Relaxed structures: BaPtGaSn2

In BaPtGaSn2, one Ba atom in 5 was replaced by K, Y or Eu. All runs used one cell of 25 atoms, in which the atoms and the lattice relaxed.

BaPtGaSn2 (I4mm), relaxed in PBEsol:
{"group": "I4mm", "cell": {"a": 4.752, "c": 10.885}, "sites": [["Ba", "2a", 0, 0, 0.9992], ["Ga", "2a", 0, 0, 0.4132], ["Pt", "2a", 0, 0, 0.639], ["Sn", "4b", 0, 0.5, 0.2536]]}

K substituting for Ba in BaPtGaSn2 (I4mm), 1 in 5, relaxed in PBEsol:
{"group": "I4", "cell": {"a": 10.618, "c": 10.892}, "sites": [["Ba", "8c", 0.0994, 0.299, 0.5009], ["Ga", "2a", 0, 0, 0.5889], ["Ga", "8c", 0.0995, 0.2979, 0.0859], ["K", "2a", 0, 0, 0.9979], ["Pt", "2a", 0, 0, 0.363], ["Pt", "8c", 0.1015, 0.3026, 0.8609], ["Sn", "4b", 0, 0.5, 0.2451], ["Sn", "8c", 0.0995, 0.8016, 0.2442], ["Sn", "8c", 0.0996, 0.8004, 0.7498]]}

K substituting for Ba in BaPtGaSn2 (I4mm), 1 in 5, relaxed in r2SCAN:
{"group": "I4", "cell": {"a": 10.711, "c": 10.979}, "sites": [["Ba", "8c", 0.0992, 0.2989, 0.501], ["Ga", "2a", 0, 0, 0.5887], ["Ga", "8c", 0.0991, 0.297, 0.0851], ["K", "2a", 0, 0, 0.9982], ["Pt", "2a", 0, 0, 0.3627], ["Pt", "8c", 0.1017, 0.3024, 0.8604], ["Sn", "4b", 0, 0.5, 0.2457], ["Sn", "8c", 0.0992, 0.8008, 0.7506], ["Sn", "8c", 0.0993, 0.8018, 0.2443]]}

K substituting for Ba in BaPtGaSn2 (I4mm), 1 in 5, relaxed in HSE06:
{"group": "I4", "cell": {"a": 10.683, "c": 11.022}, "sites": [["Ba", "8c", 0.0991, 0.2989, 0.502], ["Ga", "2a", 0, 0, 0.5873], ["Ga", "8c", 0.0986, 0.2966, 0.0834], ["K", "2a", 0, 0, 0.9986], ["Pt", "2a", 0, 0, 0.3621], ["Pt", "8c", 0.1013, 0.3024, 0.8594], ["Sn", "4b", 0, 0.5, 0.2463], ["Sn", "8c", 0.0996, 0.8017, 0.2455], ["Sn", "8c", 0.0997, 0.8004, 0.7511]]}

Y substituting for Ba in BaPtGaSn2 (I4mm), 1 in 5, relaxed in PBEsol:
{"group": "I4", "cell": {"a": 10.53, "c": 10.843}, "sites": [["Ba", "8c", 0.0993, 0.3001, 0.4999], ["Ga", "2a", 0, 0, 0.583], ["Ga", "8c", 0.0972, 0.2962, 0.0876], ["Pt", "2a", 0, 0, 0.3577], ["Pt", "8c", 0.099, 0.2974, 0.8633], ["Sn", "4b", 0, 0.5, 0.2465], ["Sn", "8c", 0.0978, 0.8043, 0.7464], ["Sn", "8c", 0.1014, 0.8006, 0.2445], ["Y", "2a", 0, 0, 0.0062]]}

Y substituting for Ba in BaPtGaSn2 (I4mm), 1 in 5, relaxed in r2SCAN:
{"group": "I4", "cell": {"a": 10.623, "c": 10.927}, "sites": [["Ba", "8c", 0.0989, 0.2999, 0.4997], ["Ga", "2a", 0, 0, 0.5826], ["Ga", "8c", 0.0969, 0.2956, 0.0869], ["Pt", "2a", 0, 0, 0.3571], ["Pt", "8c", 0.099, 0.2974, 0.8628], ["Sn", "4b", 0, 0.5, 0.2467], ["Sn", "8c", 0.0974, 0.8051, 0.7474], ["Sn", "8c", 0.1013, 0.8009, 0.2445], ["Y", "2a", 0, 0, 0.0085]]}

Y substituting for Ba in BaPtGaSn2 (I4mm), 1 in 5, relaxed in HSE06:
{"group": "I4", "cell": {"a": 10.597, "c": 10.951}, "sites": [["Ba", "8c", 0.0991, 0.3, 0.5007], ["Ga", "2a", 0, 0, 0.5816], ["Ga", "8c", 0.0969, 0.2959, 0.0857], ["Pt", "2a", 0, 0, 0.3566], ["Pt", "8c", 0.099, 0.2973, 0.8619], ["Sn", "4b", 0, 0.5, 0.2474], ["Sn", "8c", 0.0977, 0.8044, 0.7475], ["Sn", "8c", 0.1014, 0.8007, 0.2456], ["Y", "2a", 0, 0, 0.0081]]}

Eu substituting for Ba in BaPtGaSn2 (I4mm), 1 in 5, spin-polarized, relaxed in PBEsol:
{"group": "I4", "cell": {"a": 10.578, "c": 10.843}, "sites": [["Ba", "8c", 0.0993, 0.2998, 0.5004], ["Eu", "2a", 0, 0, 0.003], ["Ga", "2a", 0, 0, 0.5857], ["Ga", "8c", 0.0986, 0.2968, 0.087], ["Pt", "2a", 0, 0, 0.3596], ["Pt", "8c", 0.1001, 0.2994, 0.8619], ["Sn", "4b", 0, 0.5, 0.246], ["Sn", "8c", 0.0985, 0.8025, 0.7476], ["Sn", "8c", 0.1004, 0.8007, 0.2446]]}

Eu substituting for Ba in BaPtGaSn2 (I4mm), 1 in 5, spin-polarized, relaxed in r2SCAN:
{"group": "I4", "cell": {"a": 10.678, "c": 10.931}, "sites": [["Ba", "8c", 0.0991, 0.2998, 0.5004], ["Eu", "2a", 0, 0, 0.003], ["Ga", "2a", 0, 0, 0.5854], ["Ga", "8c", 0.0984, 0.2965, 0.0864], ["Pt", "2a", 0, 0, 0.3592], ["Pt", "8c", 0.1001, 0.2994, 0.8614], ["Sn", "4b", 0, 0.5, 0.2465], ["Sn", "8c", 0.0984, 0.8029, 0.7484], ["Sn", "8c", 0.1003, 0.8009, 0.2449]]}

Eu substituting for Ba in BaPtGaSn2 (I4mm), 1 in 5, spin-polarized, relaxed in HSE06:
{"group": "I4", "cell": {"a": 10.658, "c": 10.975}, "sites": [["Ba", "8c", 0.0993, 0.2998, 0.5015], ["Eu", "2a", 0, 0, 0.0023], ["Ga", "2a", 0, 0, 0.5847], ["Ga", "8c", 0.0987, 0.2971, 0.0848], ["Pt", "2a", 0, 0, 0.3592], ["Pt", "8c", 0.1001, 0.2997, 0.8603], ["Sn", "4b", 0, 0.5, 0.2472], ["Sn", "8c", 0.0989, 0.8019, 0.7488], ["Sn", "8c", 0.1002, 0.8008, 0.2461]]}
